Relaxed structures: P-4m2 Si3Ge(112) [diamond structure (110)] on P4mm BaTiO3(110)

1 cell of Si3Ge(112) on 2 of BaTiO3(110), with [1-10] along [1-10]; the film is strained by +4.2% and +2.8% in the plane and −1.6% along its normal. The learned potential PET-MAD placed the film on the substrate, for up to three pairs of terminations. DFT then relaxed up to 6 Å on each side of the interface, with the rest of the substrate held and the rest of the film rigid, and the same atoms of each slab alone.

The interface (Ba14Ge12H4O42Si36Ti14), relaxed in r2SCAN+rVV10:
122
Lattice="0 5.6231 0 -8.0758 0 0 0 0 57.6" pbc="T T F"
O -6.103 1.396 7.218
O -2.065 1.396 7.218
Ba -4.04 5.618 8.239
Ba -0.002 5.618 8.239
O -4.111 2.929 8.401
O -0.073 2.929 8.401
Ti -6.017 2.592 8.482
Ti -1.979 2.592 8.482
O -6.12 4.353 9.724
O -2.082 4.353 9.724
O -6.091 1.456 9.888
O -2.053 1.456 9.888
Ba -8.06 2.79 11.238
Ba -4.022 2.79 11.238
Ti -5.972 5.542 11.194
Ti -1.935 5.542 11.194
O -4.129 5.612 11.192
O -0.091 5.612 11.192
O -6.101 1.406 12.62
O -2.063 1.406 12.62
O -6.101 4.217 12.62
O -2.063 4.217 12.62
Ba -8.063 0 14.026
Ba -4.025 0 14.026
Ti -5.989 2.812 14.026
O -4.123 2.812 14.026
Ti -1.951 2.812 14.026
O -0.085 2.812 14.026
O -6.101 1.406 15.432
O -2.063 1.406 15.432
O -6.101 4.217 15.432
O -2.063 4.217 15.432
Ti -5.989 0 16.837
O -4.123 0 16.837
Ti -1.951 0 16.837
O -0.085 0 16.837
Ba -8.063 2.812 16.837
Ba -4.025 2.812 16.837
O -6.101 1.406 18.243
O -2.063 1.406 18.243
O -6.101 4.217 18.243
O -2.063 4.217 18.243
Ba -8.063 0 19.649
Ba -4.025 0 19.649
Ti -5.989 2.812 19.649
O -4.123 2.812 19.649
Ti -1.951 2.812 19.649
O -0.085 2.812 19.649
O -6.102 1.402 21.092
O -2.065 1.403 21.094
O -6.095 4.216 21.124
O -2.056 4.217 21.125
Ba -8.059 2.828 22.426
Ba -4.018 2.828 22.43
Ti -5.979 5.618 22.446
Ti -1.946 5.619 22.448
O -4.131 0.011 22.513
O -0.096 0.016 22.515
O -6.105 1.457 23.88
O -2.084 1.455 23.888
O -2.097 4.35 24.041
O -6.134 4.354 24.039
Ti -5.963 2.777 25.109
Ti -1.922 2.776 25.12
O -0.104 2.857 25.139
O -4.145 2.875 25.159
Ba -0.003 0.099 25.446
Ba -4.041 0.09 25.476
O -6.145 1.637 26.687
O -2.116 1.616 26.688
Ge -0.149 3.78 28.134
Si -6.178 2.436 28.184
Si -2.142 2.384 28.202
Si -4.147 3.709 28.214
Ge -6.186 0.869 30.043
Si -2.133 0.869 30.057
Si -4.132 5.144 30.05
Si -0.148 5.124 30.09
Si -2.115 2.334 31.938
Si -6.2 2.333 31.966
Ge -4.16 3.7 31.995
Si -0.118 3.708 31.988
Si -6.181 0.908 33.882
Ge -2.129 0.892 33.896
Si -0.091 5.139 33.875
Si -4.184 5.167 33.904
Si -6.157 2.327 35.783
Si -2.175 2.355 35.812
Si -4.172 3.72 35.79
Ge -0.12 3.704 35.804
Ge -6.186 0.892 37.712
Si -2.162 0.908 37.698
Si -4.148 5.139 37.69
Si -0.165 5.167 37.719
Si -2.139 2.327 39.598
Si -6.232 2.355 39.627
Ge -4.176 3.704 39.62
Si -0.153 3.72 39.606
Si -6.219 0.908 41.514
Ge -2.167 0.892 41.528
Si -0.129 5.139 41.506
Si -4.222 5.167 41.535
Si -6.195 2.327 43.414
Si -2.213 2.355 43.443
Si -4.21 3.72 43.422
Ge -0.157 3.704 43.436
Ge -6.211 0.896 45.344
Si -2.182 0.912 45.328
Si -4.171 5.152 45.313
Si -0.186 5.164 45.353
Si -2.152 2.347 47.218
Ge -4.187 3.714 47.249
Si -0.16 3.708 47.225
Si -6.237 2.369 47.253
Si -6.227 0.883 49.081
Ge -2.155 0.873 49.098
Si -4.214 5.22 49.111
Si -0.132 5.164 49.08
H -0.122 4.361 50.342
H -6.251 1.669 50.354
H -2.133 1.712 50.389
H -4.213 4.413 50.369

The strained slab of P-4m2 Si3Ge(112) [diamond structure (110)] alone (Ge12H4Si36), relaxed in r2SCAN+rVV10:
52
Lattice="0 5.6231 0 -8.0758 0 0 0 0 35.84" pbc="T T F"
Ge -0.134 3.834 6.761
Si -4.131 3.671 7.003
Si -6.199 2.692 7.54
Si -2.098 2.633 7.561
Si -4.122 5.118 8.849
Ge -6.19 0.773 8.881
Si -2.107 0.773 8.912
Si -0.138 5.049 8.881
Si -6.188 2.32 10.798
Si -2.107 2.32 10.769
Ge -4.15 3.695 10.793
Si -0.107 3.68 10.796
Si -6.172 0.879 12.703
Ge -2.12 0.863 12.717
Si -4.175 5.138 12.724
Si -0.082 5.11 12.695
Si -6.148 2.298 14.603
Si -2.166 2.326 14.632
Si -4.162 3.691 14.611
Ge -0.11 3.675 14.624
Ge -6.177 0.863 16.532
Si -2.153 0.879 16.518
Si -4.139 5.11 16.511
Si -0.156 5.138 16.54
Si -6.222 2.326 18.448
Si -2.129 2.298 18.419
Ge -4.167 3.675 18.44
Si -0.143 3.691 18.426
Si -6.21 0.879 20.334
Ge -2.158 0.863 20.348
Si -0.12 5.11 20.326
Si -4.213 5.138 20.355
Si -6.186 2.298 22.234
Si -4.2 3.691 22.242
Si -2.203 2.326 22.263
Ge -0.148 3.675 22.256
Si -2.173 0.883 24.148
Si -4.162 5.123 24.133
Ge -6.202 0.867 24.164
Si -0.177 5.135 24.173
Si -2.143 2.317 26.039
Si -0.15 3.679 26.046
Si -6.227 2.34 26.073
Ge -4.178 3.685 26.069
Ge -2.146 0.844 27.918
Si -6.217 0.854 27.901
Si -0.122 5.135 27.9
Si -4.204 5.191 27.932
H -6.242 1.639 29.174
H -2.123 1.683 29.209
H -0.113 4.332 29.163
H -4.204 4.384 29.189
